Relaxed point defects in ScHf2N (C2221)

Each is one defect in a periodic cell, named by the atoms that it adds and removes. Nearby atoms may have rearranged, and its site needn't be the most stable one. Unless it was free, the lattice is the bulk crystal's, which may come from another functional.

O in place of one N atom (Hf24N11OSc12), relaxed in r2SCAN:
48
Lattice="0 -9.6155 0 -8.4468 4.8077 0 0 0 -10.3837" pbc="T T T"
Sc -6.481 -4.804 -10.376
Hf -3.796 -6.493 -10.298
Hf -6.587 -1.692 -10.325
Hf -0.985 -1.676 -10.318
O 0 -6.434 -9.086
N -2.813 -1.645 -9.088
N -5.634 3.163 -9.084
Hf -4.651 -1.685 -7.874
Hf -7.461 3.132 -7.853
Hf -1.859 -6.5 -7.846
Sc -4.782 -4.812 -7.783
Sc -7.597 0.014 -7.781
Sc -1.966 0.003 -7.796
Hf -7.454 -3.131 -7.706
Hf -1.825 -3.127 -7.722
Hf -4.655 1.684 -7.711
N -2.821 -7.971 -6.493
N -5.632 -3.162 -6.494
N -8.444 1.648 -6.49
Hf -0.983 -7.934 -5.275
Hf -3.802 -3.125 -5.269
Hf -6.617 1.683 -5.261
Sc -6.478 -4.809 -5.188
Sc -0.846 -4.811 -5.201
Sc -3.663 0 -5.195
Hf -3.804 -6.492 -5.114
Hf -6.618 -1.684 -5.12
Hf -0.984 -1.684 -5.122
N 0 -6.46 -3.894
N -2.814 -1.647 -3.899
N -5.633 3.161 -3.889
Hf -1.829 -6.492 -2.667
Hf -4.643 -1.684 -2.674
Hf -7.463 3.124 -2.666
Sc -4.784 -4.808 -2.593
Sc -7.6 -0.003 -2.587
Sc -1.968 -0.001 -2.6
Hf -7.463 -3.126 -2.513
Hf -1.83 -3.125 -2.527
Hf -4.645 1.683 -2.519
N -2.815 -7.97 -1.294
N -5.626 -3.164 -1.295
N -0.002 -3.16 -1.297
Hf -0.993 -7.939 -0.082
Hf -3.792 -3.124 -0.077
Hf -6.622 1.681 -0.066
Sc -0.85 -4.794 -0.007
Sc -3.665 -0.004 -0.005
